Relaxed surfaces of La4CrHfRu2O12 (P21/c)

Miller indices refer to the conventional cell with roughly a = 9.7 Å, b = 5.8 Å, c = 9.7 Å, beta = 109.7°. A slab's termination, or an adsorbate's site, needn't be the most stable one. Unless it was free, the lattice is the bulk crystal's, which may come from another functional.

A (010) slab (4 Cr, 4 Hf, 16 La, 48 O and 8 Ru atoms), relaxed in r2SCAN:
80
Lattice="9.6686 0 0 -3.2769 9.1706 0 0 0 26.7653" pbc="T T F"
O 2.667 3.289 8.107
O 5.866 7.705 8.14
O 5.795 1.059 8.229
O -0.701 5.821 8.152
O 6.052 4.788 8.696
O 3.066 0.481 8.918
La 1.541 5.332 8.873
Ru 4.822 6.402 8.986
La 7.952 0.518 9.052
Ru 1.679 1.947 9.065
O 0.15 3.362 9.146
Hf 7.983 4.371 9.087
Cr 1.545 8.907 9.226
La 4.745 2.809 9.25
O 3.281 7.839 9.278
La -1.629 7.731 9.408
O 7.404 2.649 10.146
O 0.81 7.28 10.142
O 3.623 5.25 10.176
O 0.392 0.693 10.259
O 2.452 2.524 10.846
O -1.452 5.318 10.769
O 5.119 0.617 10.861
O 5.747 7.244 10.901
La -0.114 2.86 11.648
La 3.071 7.64 11.708
O 5.075 3.442 11.767
O 7.835 0.299 11.889
Ru 6.443 1.875 11.888
Hf 3.189 4.148 11.919
O 1.278 4.916 11.866
Ru -0.118 6.506 11.919
O -1.456 8.097 11.856
Cr 6.394 8.766 11.938
La 6.345 5.499 12.332
La 3.217 0.715 12.38
O 0.612 1.142 13.094
O 3.801 5.727 13.081
O 7.648 3.073 13.15
O 1.187 7.691 13.152
O 2.813 3.073 13.613
O 6.022 7.691 13.611
O 5.446 1.142 13.669
O -1.033 5.727 13.681
La 8.051 0.715 14.382
La 1.511 5.499 14.431
Hf 8.023 4.148 14.844
Ru 4.716 6.506 14.843
Cr 1.56 8.766 14.825
O 3 0.299 14.874
Ru 1.609 1.875 14.875
O 6.112 4.916 14.897
O 3.379 8.097 14.907
O 0.241 3.442 14.996
La 4.72 2.861 15.115
La -1.763 7.64 15.054
O 0.285 0.617 15.902
O 7.286 2.524 15.917
O 0.914 7.244 15.862
O 3.382 5.318 15.994
O 5.227 0.693 16.504
O 2.57 2.65 16.617
O -1.21 5.25 16.586
O 5.644 7.281 16.621
La 3.205 7.731 17.355
La -0.089 2.809 17.512
O -1.554 7.839 17.485
Cr 6.379 8.907 17.537
O 4.985 3.362 17.617
La 3.118 0.518 17.709
Ru 6.514 1.947 17.698
Hf 3.149 4.371 17.676
O 7.901 0.482 17.846
Ru -0.012 6.402 17.777
La 6.376 5.333 17.889
O 1.218 4.788 18.067
O 0.961 1.059 18.533
O 4.133 5.821 18.611
O 1.031 7.705 18.623
O 7.501 3.289 18.656

A (010) slab (4 Cr, 4 Hf, 16 La, 48 O and 8 Ru atoms, net moment 4 μB), relaxed in r2SCAN:
80
Lattice="9.6686 0 0 -3.2769 9.1706 0 0 0 26.7622" pbc="T T F"
O 5.343 1.07 8.141
O 2.269 2.886 8.117
O -1.157 5.378 8.065
O 5.416 7.731 8.216
La -0.037 3.464 8.718
O 5.187 3.985 8.734
Ru 6.388 2.367 9.001
La 3.234 8.219 9.01
O -1.571 8.323 8.991
Hf 3.221 4.346 9.068
O 1.412 5.334 9.077
Ru -0.112 6.797 9.067
La 6.554 5.986 9.193
Cr 6.341 9.045 9.237
O 7.896 0.912 9.277
La 3.164 0.956 9.355
O 3.769 6.106 10.135
O 0.717 1.534 10.225
O 7.639 3.482 10.206
O 1.178 8.117 10.292
O 2.967 3.404 10.757
O 5.5 1.519 10.912
O -0.871 6.199 10.893
O 6.058 8.167 10.877
La 1.639 5.958 11.573
La 8.098 1.119 11.703
O 6.163 5.34 11.733
O 2.958 0.727 11.918
Ru 1.635 2.253 11.922
Hf -1.64 4.607 11.929
Ru 4.749 6.877 11.878
Cr 4.8 0.025 11.961
O 0.299 3.817 11.982
O 3.347 8.454 11.954
La 4.854 3.319 12.265
La -1.7 8.003 12.37
O 0.34 1.11 13.138
O 7.368 3.027 13.127
O 3.545 5.656 13.116
O 0.909 7.63 13.102
O 5.174 1.11 13.625
O 2.534 3.027 13.635
O -1.29 5.656 13.646
O 5.743 7.63 13.66
La 3.134 8.003 14.392
La 0.02 3.319 14.497
Cr 9.634 0.025 14.801
O 7.793 0.727 14.844
Ru 6.469 2.253 14.84
O 5.133 3.817 14.78
Hf 3.195 4.607 14.833
O -1.487 8.454 14.808
Ru -0.085 6.877 14.885
O 1.328 5.34 15.029
La 3.263 1.119 15.059
La 6.473 5.958 15.189
O 0.666 1.519 15.85
O 3.963 6.199 15.87
O 1.224 8.167 15.885
O 7.801 3.404 16.005
O 5.552 1.534 16.537
O 6.013 8.117 16.47
O 2.805 3.482 16.556
O -1.065 6.106 16.628
La 7.998 0.956 17.408
O 3.062 0.912 17.485
Cr 1.506 9.045 17.525
La 1.72 5.986 17.569
Hf 8.055 4.346 17.694
O 6.246 5.334 17.685
Ru 4.722 6.797 17.695
Ru 1.554 2.367 17.761
La -1.601 8.219 17.752
O 3.263 8.323 17.771
La 4.797 3.464 18.044
O 0.352 3.985 18.028
O 0.582 7.731 18.546
O 0.508 1.07 18.621
O 7.103 2.886 18.645
O 3.677 5.378 18.698

A (10-1) slab (8 Cr, 8 Hf, 32 La, 96 O and 16 Ru atoms, net moment 2 μB), relaxed in r2SCAN with the first 64 atoms held:
160
Lattice="11.1782 0 0 0 11.5041 0 0 0 31.7111" pbc="T T F"
O 3.874 1.629 13.482
O 9.464 1.69 13.512
O 4.418 4.568 13.548
O 9.992 4.613 13.514
O 3.874 7.381 13.482
O 9.464 7.443 13.512
O 4.418 10.32 13.548
O 9.992 10.365 13.514
Ru 11.164 2.898 13.829
Ru 11.164 8.65 13.829
Hf 8.346 0.016 13.883
Ru 5.544 2.873 13.921
Cr 2.772 5.736 13.86
Hf 8.346 5.769 13.883
Ru 5.544 8.625 13.921
Cr 2.772 11.488 13.86
O 1.16 1.116 14.179
O 1.724 4.09 14.232
O 1.16 6.868 14.179
O 1.724 9.842 14.232
O 6.676 1.207 14.273
O 7.175 4.125 14.306
O 6.676 6.959 14.273
O 7.175 9.877 14.306
O 3.229 0.143 15.749
O 3.229 5.895 15.749
La 2.727 2.53 15.812
La 0.141 5.443 15.752
La 2.727 8.282 15.812
La 0.141 11.195 15.752
O 8.848 0.141 15.907
La 8.2 2.622 15.919
O 5.07 2.986 15.893
O 10.61 3.011 15.876
O 8.848 5.893 15.907
La 8.2 8.374 15.919
O 5.07 8.738 15.893
O 10.61 8.763 15.876
La 5.511 5.475 15.959
La 5.511 11.228 15.959
O 6.638 1.247 17.448
O 6.638 6.999 17.448
O 1.05 1.186 17.478
O 1.578 4.015 17.48
O 7.183 4.06 17.514
O 1.05 6.938 17.478
O 1.578 9.767 17.48
O 7.183 9.812 17.514
Cr 5.536 2.892 17.826
Hf 11.11 2.86 17.849
Ru 2.75 5.73 17.796
Cr 5.536 8.644 17.826
Hf 11.11 8.612 17.849
Ru 2.75 11.482 17.796
Ru 8.308 0.003 17.887
Ru 8.308 5.755 17.887
O 3.924 1.76 18.145
O 3.924 7.512 18.145
O 9.44 1.669 18.239
O 4.488 4.538 18.198
O 9.44 7.421 18.239
O 4.488 10.29 18.198
O 9.939 4.503 18.272
O 9.939 10.255 18.272
O 3.284 0.159 7.737
O 3.147 6.196 7.736
O 4.976 3.211 7.902
O 5.059 8.896 7.902
La 5.232 5.61 8.121
La 2.683 2.417 8.18
La 2.752 8.495 8.171
La 5.432 11.277 8.185
O 1.112 1.382 9.546
O 7.259 4.221 9.534
O 6.709 6.857 9.54
O 1.188 7.128 9.524
O 6.713 1.188 9.61
O 1.633 4.047 9.568
O 7.227 9.904 9.607
O 1.601 9.747 9.689
Hf 5.732 2.919 9.783
Ru 2.684 5.813 9.805
Hf 5.765 8.614 9.827
Ru 2.761 0.024 9.857
Ru 8.465 5.747 9.853
Ru 8.469 11.499 9.983
O 3.993 1.748 10.129
Cr 0.027 2.942 10.062
O 3.956 7.452 10.12
Cr 0.046 8.62 10.072
O 4.414 4.645 10.197
O 4.456 10.289 10.222
O 9.611 7.293 10.322
O 9.688 1.695 10.418
O 9.977 4.458 10.388
O 10.041 10.134 10.43
La 0.047 0.289 11.724
La 8.501 3.105 11.829
La 0.06 5.955 11.825
La 8.533 8.914 11.813
La 5.366 0.307 11.937
O 0.579 2.812 11.856
O 5.984 2.819 11.876
La 2.865 3.181 11.935
O 2.385 5.581 11.893
O 0.534 8.374 11.865
O 6.023 8.482 11.901
O 2.388 11.344 11.922
O 7.741 11.399 11.936
O 7.743 5.605 11.966
La 5.414 6.031 11.973
La 2.828 8.932 11.958
O 6 2.733 19.69
La 2.875 3.138 19.736
O 6 8.486 19.69
La 2.875 8.891 19.736
O 2.123 5.633 19.84
O 2.122 11.386 19.841
La 5.489 0.302 19.872
La 10.898 0.28 19.884
O 0.401 2.732 19.896
La 8.27 3.181 19.861
O 7.86 5.666 19.854
La 10.898 6.031 19.885
La 5.489 6.055 19.873
O 0.401 8.484 19.895
La 8.27 8.933 19.861
O 7.86 11.418 19.853
O 3.849 1.595 21.398
O 4.193 4.514 21.367
O 3.849 7.347 21.398
O 4.193 10.267 21.367
O 9.398 1.685 21.498
O 9.887 4.623 21.521
O 9.398 7.437 21.498
O 9.887 10.375 21.521
Hf 2.627 0.026 21.718
Ru 5.456 2.896 21.679
Hf 2.628 5.778 21.718
Ru 5.456 8.648 21.679
Cr 8.176 5.738 21.818
Cr 8.177 11.49 21.818
Ru 11.065 2.881 21.932
Ru 11.065 8.632 21.932
O 6.707 1.239 22.031
O 7.241 4.043 21.961
O 6.707 6.991 22.031
O 7.241 9.795 21.961
O 0.956 1.119 22.232
O 0.956 6.871 22.231
O 1.44 4.195 22.295
O 1.44 9.947 22.295
La 8.122 2.514 23.479
La 8.12 8.265 23.479
La 10.833 5.377 23.579
La 10.833 11.127 23.579
O 8.649 0.177 23.727
O 8.649 5.928 23.727
O 10.371 3.023 23.844
O 10.37 8.773 23.844

A (101) slab (8 Cr, 8 Hf, 32 La, 96 O and 16 Ru atoms), relaxed in r2SCAN with the first 64 atoms held:
160
Lattice="11.5041 0 0 0 15.8646 0 0 0 26.3909" pbc="T T F"
O 3.011 5.883 11.267
O 8.763 5.883 11.267
O 2.986 13.833 11.316
O 8.738 13.833 11.316
La 0.254 9.89 11.652
La 6.006 9.89 11.652
La 0.346 1.849 11.767
La 6.098 1.849 11.767
Ru 2.898 3.833 11.806
Ru 8.65 3.833 11.806
Hf 2.86 7.853 11.783
Hf 8.612 7.853 11.783
Ru 2.873 11.857 11.776
Ru 8.625 11.857 11.776
La 5.475 13.895 11.758
La 11.228 13.895 11.758
Cr 2.892 15.762 11.797
Cr 8.644 15.762 11.797
La 5.443 5.754 11.975
La 11.195 5.754 11.975
O 2.733 1.783 12.268
O 8.485 1.783 12.268
O 2.735 9.872 12.3
O 8.487 9.872 12.3
O 1.186 7.473 12.898
O 6.938 7.473 12.898
O 1.207 12.2 12.91
O 6.959 12.2 12.91
O 1.247 15.376 12.896
O 6.999 15.376 12.896
O 1.116 4.173 12.982
O 6.868 4.173 12.982
O 4.015 7.471 13.425
O 9.767 7.471 13.425
O 4.125 12.23 13.409
O 9.877 12.23 13.409
O 4.06 15.437 13.441
O 9.812 15.437 13.441
O 4.09 4.223 13.546
O 9.842 4.223 13.546
O 5.642 1.913 14.11
O 11.394 1.913 14.11
O 5.617 9.828 14.062
O 11.37 9.828 14.062
La 2.622 13.835 14.446
La 8.374 13.835 14.446
La 3.153 1.975 14.552
La 8.905 1.975 14.552
Cr 5.736 3.842 14.591
Cr 11.488 3.842 14.591
La 2.53 5.794 14.562
La 8.282 5.794 14.562
Ru 5.73 7.778 14.6
Ru 11.482 7.778 14.6
Hf 0.016 11.798 14.577
Hf 5.769 11.798 14.577
Ru 0.003 15.801 14.57
Ru 5.755 15.801 14.57
La 3.185 9.699 14.77
La 8.937 9.699 14.77
O 0.143 5.728 15.063
O 5.895 5.728 15.063
O 0.141 13.817 15.094
O 5.893 13.817 15.094
O 3.989 7.659 8.004
O 9.741 7.659 8.004
O 3.833 3.959 8.142
O 9.585 3.959 8.142
O 3.944 11.885 8.14
O 9.696 11.885 8.14
O 4.051 15.493 8.154
O 9.803 15.493 8.154
O 5.681 1.842 8.685
O 11.433 1.842 8.685
O 5.695 9.867 8.662
O 11.447 9.867 8.662
La 2.763 5.944 8.895
La 8.515 5.944 8.895
Ru 0.021 7.906 8.86
Ru 5.773 7.906 8.86
La 3.177 9.779 8.855
La 8.93 9.779 8.855
Hf 5.628 3.827 9.026
Hf 11.38 3.827 9.026
La 2.744 13.602 9.016
La 8.496 13.602 9.016
Ru 5.734 15.679 8.977
Ru 11.486 15.68 8.977
La 3.16 1.776 9.15
Cr 5.612 11.717 9.11
Cr 11.364 11.717 9.11
La 8.912 1.776 9.15
O 0.234 5.836 9.154
O 5.986 5.836 9.154
O 0.251 13.655 9.278
O 6.003 13.655 9.278
O 1.669 11.406 10.029
O 7.421 11.406 10.029
O 1.658 0.131 10.149
O 7.41 0.131 10.149
O 1.662 3.493 10.087
O 7.414 3.493 10.087
O 1.727 8.162 10.067
O 7.479 8.162 10.067
O 4.69 3.602 10.74
O 10.442 3.602 10.74
O 4.5 0.315 10.79
O 10.252 0.315 10.79
O 4.566 8.247 10.756
O 10.318 8.247 10.755
O 4.679 11.624 10.763
O 10.431 11.624 10.763
O 1.765 11.49 15.535
O 7.517 11.49 15.535
O 1.777 0.192 15.626
O 7.529 0.192 15.626
O 1.572 3.396 15.606
O 7.324 3.396 15.606
O 1.812 8.004 15.601
O 7.564 8.005 15.601
O 4.51 0.308 16.257
O 10.262 0.308 16.257
O 4.507 3.603 16.269
O 10.259 3.603 16.269
O 4.633 11.495 16.282
O 10.385 11.495 16.282
O 4.548 8.21 16.382
O 10.3 8.21 16.382
O 3.093 5.956 17.049
O 8.845 5.956 17.049
O 3.134 13.839 17.193
O 8.886 13.839 17.193
La 0.243 2.011 17.265
La 5.995 2.011 17.265
La 5.6 6.019 17.335
La 11.352 6.019 17.335
Cr 2.724 7.87 17.251
Cr 8.476 7.87 17.251
Hf 2.734 15.843 17.332
Hf 8.487 15.843 17.332
Ru 2.818 3.955 17.403
Ru 8.571 3.955 17.403
La 0.329 9.833 17.536
La 6.081 9.833 17.536
Ru 2.914 11.777 17.466
Ru 8.666 11.777 17.466
La 5.638 13.709 17.48
La 11.39 13.709 17.48
O 2.751 9.777 17.622
O 8.503 9.777 17.622
O 2.781 1.932 17.737
O 8.533 1.932 17.737
O 1.142 4.147 18.244
O 6.894 4.147 18.244
O 1.07 7.732 18.237
O 6.822 7.732 18.237
O 0.943 15.663 18.231
O 6.695 15.663 18.231
O 1.152 11.991 18.332
O 6.904 11.991 18.332

A (001) slab (8 Cr, 8 Hf, 32 La, 96 O and 16 Ru atoms), relaxed in r2SCAN with the first 92 atoms held:
160
Lattice="9.7384 0 0 0 11.5041 0 0 0 35.4325" pbc="T T F"
O 6.856 0.143 12.372
O 6.856 5.895 12.372
O 1.876 2.735 12.488
O 1.876 8.487 12.488
Ru 9.689 2.873 13.198
Ru 4.912 5.73 13.17
Ru 9.689 8.625 13.198
Ru 4.912 11.482 13.17
O 2.924 5.617 13.906
O 2.924 11.37 13.906
O 7.807 2.986 13.955
O 7.807 8.738 13.955
O 0.32 1.207 14.323
O 5.308 1.76 14.328
O 0.32 6.959 14.323
O 5.308 7.512 14.328
La 3.436 3.185 14.412
La 8.01 5.475 14.353
La 3.436 8.937 14.412
La 8.01 11.228 14.353
O 0.583 4.125 14.749
O 0.583 9.877 14.749
O 5.592 4.538 14.819
O 5.592 10.29 14.819
Hf 1.607 0.016 15.458
Cr 6.503 2.892 15.456
Hf 1.607 5.769 15.458
Cr 6.503 8.644 15.456
O 7.45 1.247 16.135
O 7.45 6.999 16.135
O 2.558 1.69 16.153
O 2.558 7.443 16.153
La 9.602 2.622 16.52
La 9.602 8.374 16.52
La 4.888 0.346 16.552
O 7.713 4.06 16.617
O 2.862 4.613 16.584
La 4.888 6.098 16.552
O 7.713 9.812 16.617
O 2.862 10.365 16.584
O 5.229 2.733 16.925
O 5.229 8.485 16.925
O 0.25 0.141 17.041
O 0.25 5.893 17.041
Ru 8.062 0.003 17.75
Ru 3.285 2.898 17.722
Ru 8.062 5.755 17.75
Ru 3.285 8.65 17.722
O 1.297 3.011 18.458
O 6.181 5.642 18.508
O 1.297 8.763 18.458
O 6.181 11.394 18.508
O 3.682 1.116 18.881
O 8.432 1.669 18.876
La 6.383 3.153 18.906
O 3.682 6.868 18.881
O 8.432 7.421 18.876
La 6.383 8.905 18.906
La 1.809 5.443 18.964
La 1.809 11.195 18.964
O 8.694 4.503 19.302
O 8.694 10.255 19.302
O 3.965 4.09 19.371
O 3.965 9.842 19.371
Hf 9.718 2.86 20.01
Cr 4.877 5.736 20.009
Hf 9.718 8.612 20.01
Cr 4.877 11.488 20.009
O 0.931 1.186 20.706
O 5.824 1.629 20.687
O 0.931 6.938 20.706
O 5.824 7.381 20.687
La 7.975 0.254 21.072
La 3.261 2.53 21.105
O 1.235 4.015 21.137
La 7.975 6.006 21.072
La 3.261 8.282 21.105
O 1.235 9.767 21.137
O 6.086 4.568 21.169
O 6.086 10.32 21.169
O 3.603 0.143 21.477
O 3.603 5.895 21.477
O 8.361 2.735 21.593
O 8.361 8.487 21.593
Ru 6.436 2.873 22.302
Ru 1.659 5.73 22.275
Ru 6.436 8.625 22.302
Ru 1.659 11.482 22.275
O 9.409 5.617 23.01
O 9.409 11.37 23.01
O 4.554 2.986 23.06
O 4.554 8.738 23.06
O 8.431 2.893 8.065
O 8.431 8.645 8.065
Ru 6.869 2.816 8.952
Ru 6.869 8.568 8.952
O 4.8 2.975 9.511
O 4.8 8.727 9.511
O 6.747 1.079 9.801
O 6.747 6.831 9.801
O 1.878 1.649 9.937
La 0.173 3.146 9.885
La 4.827 5.445 9.873
O 1.878 7.401 9.937
La 0.173 8.898 9.885
La 4.827 11.197 9.873
O 6.951 4.327 10.209
O 2.298 4.499 10.193
O 6.951 10.079 10.209
O 2.299 10.251 10.193
Hf 3.256 2.824 10.813
Hf 3.256 8.576 10.813
Cr 8.009 0.044 10.936
Cr 8.009 5.796 10.936
O 9.041 1.62 11.497
O 9.041 7.372 11.497
O 4.182 1.147 11.625
O 4.182 6.899 11.625
O 9.315 4.595 11.835
O 9.315 10.347 11.835
La 1.543 0.263 11.955
La 1.543 6.015 11.955
La 6.466 2.596 12.069
O 4.481 4.022 12.065
La 6.466 8.348 12.069
O 4.481 9.774 12.065
O 6.838 1.194 23.435
La 4.873 5.491 23.397
O 6.838 6.946 23.435
La 4.873 11.243 23.397
La 0.066 3.16 23.517
La 0.066 8.912 23.517
O 2.041 1.747 23.596
O 2.041 7.499 23.596
O 7.128 4.055 23.855
O 7.128 9.807 23.855
O 2.338 4.507 23.966
O 2.338 10.26 23.966
Cr 3.364 2.929 24.49
Cr 3.364 8.682 24.49
Hf 8.086 5.719 24.681
Hf 8.086 11.471 24.681
O 4.355 1.44 25.279
O 9.046 1.644 25.281
O 4.355 7.192 25.279
O 9.046 7.396 25.281
O 9.476 4.551 25.537
O 9.476 10.303 25.537
La 1.457 0.293 25.566
La 6.502 2.574 25.613
O 4.606 3.972 25.618
La 1.457 6.045 25.566
La 6.502 8.326 25.613
O 4.606 9.724 25.618
O 6.532 0.134 25.98
O 6.532 5.886 25.98
Ru 4.46 5.678 26.533
Ru 4.46 11.43 26.533
O 2.899 5.724 27.419
O 2.899 11.476 27.419
